Relaxed point defects in TaMo7Si12Ge4 (I4/mmm)

Each is one defect in a periodic cell, named by the atoms that it adds and removes. Nearby atoms may have rearranged, and its site needn't be the most stable one. Unless it was free, the lattice is the bulk crystal's, which may come from another functional.

One interstitial H atom (Ge8HMo14Si24Ta2), relaxed in r2SCAN with the lattice free:
49
Lattice="6.4975 6.5031 0.0007 3.2462 -3.2499 -7.9431 -3.2462 3.2481 -7.9424" pbc="T T T"
Si 1.625 1.633 -14.614
Si 4.721 4.868 -14.579
Si -0.007 0.028 -13.211
Si 3.228 3.228 -13.208
Mo 1.616 1.621 -11.929
Mo 4.864 4.872 -11.944
Ge 3.238 -0.006 -10.601
Ge -0.004 3.249 -10.603
Si 3.243 3.249 -10.633
Ge 6.486 3.254 -10.604
Ge 3.244 6.492 -10.605
Si 6.492 6.492 -10.643
Si 1.612 1.612 -9.254
Si 4.869 1.612 -9.254
Si 1.612 4.88 -9.257
Si 4.871 4.881 -9.257
Si 8.106 4.883 -9.256
Si 4.886 8.114 -9.271
Mo 3.24 -0.008 -7.961
Mo -0.009 3.247 -7.961
Ta 3.242 3.248 -7.962
Mo 6.492 3.25 -7.963
Mo 3.243 6.486 -7.967
Mo 6.489 6.497 -7.963
H 3.244 8.096 -7.035
Si 1.618 1.612 -6.67
Si 4.863 1.613 -6.67
Si 1.611 4.879 -6.671
Si 4.872 4.881 -6.672
Si 8.106 4.886 -6.671
Si -1.486 1.618 -6.636
Ge 3.24 -0.002 -5.318
Si 3.241 3.246 -5.287
Ge 0.01 3.268 -5.307
Ge 6.472 3.271 -5.309
Ge 3.242 6.472 -5.306
Si 6.503 6.48 -5.267
Mo 1.617 1.621 -3.99
Mo 4.864 1.623 -3.99
Mo 1.619 4.872 -3.987
Mo 4.865 4.873 -3.987
Mo 8.114 4.875 -3.986
Mo 4.869 8.123 -4
Si 3.239 3.243 -2.703
Si 6.488 6.505 -2.693
Si 1.626 1.632 -1.314
Si 4.846 4.862 -1.329
Mo 3.242 3.246 -0.02
Ta 6.49 6.498 -0.017
